Relaxed structures: CoAl(110) on HfN(001) (rock salt structure)

The metal film is strained to fit the substrate, and the learned potential PET-MAD placed it. DFT then relaxed the substrate's upper half and the film's two nearest planes, with the rest of the film rigid.

The substrate's slab alone (36 Hf and 36 N atoms), relaxed in r2SCAN+rVV10:
72
Lattice="3.1926 6.3852 0 -12.7705 3.1926 0 0 0 26.5656" pbc="T T F"
N -4.789 1.596 5.5
N -1.596 1.596 5.5
N -11.174 4.788 5.5
N -7.981 4.788 5.5
N -4.789 4.788 5.5
N -1.596 4.788 5.5
N 1.596 4.788 5.5
N -7.981 7.981 5.5
N -4.789 7.981 5.5
Hf 0 0 5.663
Hf -9.578 3.192 5.663
Hf -6.385 3.192 5.663
Hf -3.192 3.192 5.663
Hf 0 3.192 5.663
Hf -9.578 6.385 5.663
Hf -6.385 6.385 5.663
Hf -3.192 6.385 5.663
Hf 0 6.385 5.663
N 0 0 7.816
Hf -4.789 1.596 7.816
Hf -1.596 1.596 7.816
N -9.578 3.193 7.816
N -6.385 3.193 7.816
N -3.193 3.193 7.816
N 0 3.193 7.816
Hf -11.174 4.789 7.816
Hf -7.982 4.789 7.816
Hf -4.789 4.789 7.816
Hf -1.596 4.789 7.816
Hf 1.596 4.789 7.816
N -9.578 6.385 7.816
N -6.385 6.385 7.816
N -3.193 6.385 7.816
N 0 6.385 7.816
Hf -7.982 7.981 7.816
Hf -4.789 7.981 7.816
Hf 0 0 10.06
N -4.789 1.596 10.101
N -1.596 1.596 10.101
Hf -9.578 3.192 10.06
Hf -6.385 3.192 10.06
Hf -3.193 3.193 10.06
Hf 0 3.193 10.06
N -11.174 4.789 10.101
N -7.982 4.789 10.101
N -4.789 4.789 10.101
N -1.596 4.789 10.101
N 1.596 4.789 10.101
Hf -9.578 6.385 10.06
Hf -6.385 6.385 10.06
Hf -3.193 6.385 10.06
Hf 0 6.385 10.06
N -7.982 7.981 10.101
N -4.789 7.981 10.101
Hf -4.789 1.596 12.24
Hf -1.596 1.596 12.24
Hf -11.174 4.788 12.24
Hf -7.981 4.788 12.24
Hf -4.789 4.789 12.24
Hf -1.596 4.789 12.24
Hf 1.597 4.788 12.24
Hf -7.981 7.981 12.24
Hf -4.789 7.981 12.24
N 0 0 12.391
N -9.578 3.192 12.391
N -6.385 3.192 12.391
N -3.192 3.192 12.391
N 0 3.192 12.391
N -9.578 6.385 12.391
N -6.385 6.385 12.391
N -3.192 6.385 12.391
N 0 6.385 12.391

The strained film alone (32 Al and 32 Co atoms), relaxed in r2SCAN+rVV10:
64
Lattice="3.1926 6.3852 0 -12.7705 3.1926 0 0 0 26.5656" pbc="T T F"
Al -2.047 0.869 14.627
Al -6.437 2.864 14.627
Al -2.446 3.662 14.627
Al 1.545 4.461 14.627
Al -10.827 4.86 14.627
Al -6.836 5.658 14.627
Al -2.845 6.456 14.627
Al -7.235 8.451 14.627
Co -4.242 1.866 14.782
Co -0.251 2.664 14.782
Co -8.631 3.861 14.782
Co -4.641 4.659 14.782
Co -0.65 5.457 14.782
Co -9.03 6.654 14.782
Co -5.04 7.453 14.782
Co -9.43 9.448 14.782
Al -0.052 1.268 16.678
Co -2.246 2.265 16.71
Al -8.432 2.465 16.678
Al -4.442 3.264 16.678
Co -10.627 3.462 16.71
Al -0.451 4.062 16.678
Co -6.636 4.26 16.71
Co -2.646 5.058 16.71
Al -8.832 5.259 16.678
Co 1.345 5.857 16.71
Al -4.841 6.057 16.678
Co -11.026 6.256 16.71
Al -0.85 6.855 16.678
Co -7.035 7.054 16.71
Co -3.045 7.852 16.71
Al -9.231 8.053 16.678
Al -2.047 0.869 18.667
Co -4.242 1.866 18.667
Co -0.251 2.665 18.667
Al -6.437 2.864 18.667
Al -2.446 3.662 18.667
Co -8.631 3.862 18.667
Al 1.545 4.46 18.667
Co -4.641 4.66 18.667
Al -10.826 4.859 18.667
Co -0.65 5.458 18.667
Al -6.836 5.658 18.667
Al -2.845 6.456 18.667
Co -9.03 6.655 18.667
Co -5.04 7.454 18.667
Al -7.235 8.451 18.667
Co -9.43 9.449 18.667
Al -0.051 1.268 20.659
Co -2.246 2.266 20.659
Al -8.432 2.465 20.659
Al -4.441 3.263 20.659
Co -10.627 3.463 20.659
Al -0.45 4.061 20.659
Co -6.636 4.261 20.659
Co -2.645 5.059 20.659
Al -8.831 5.259 20.659
Co 1.346 5.857 20.659
Al -4.84 6.057 20.659
Co -11.026 6.256 20.659
Al -0.849 6.855 20.659
Co -7.035 7.054 20.659
Co -3.044 7.853 20.659
Al -9.23 8.052 20.659
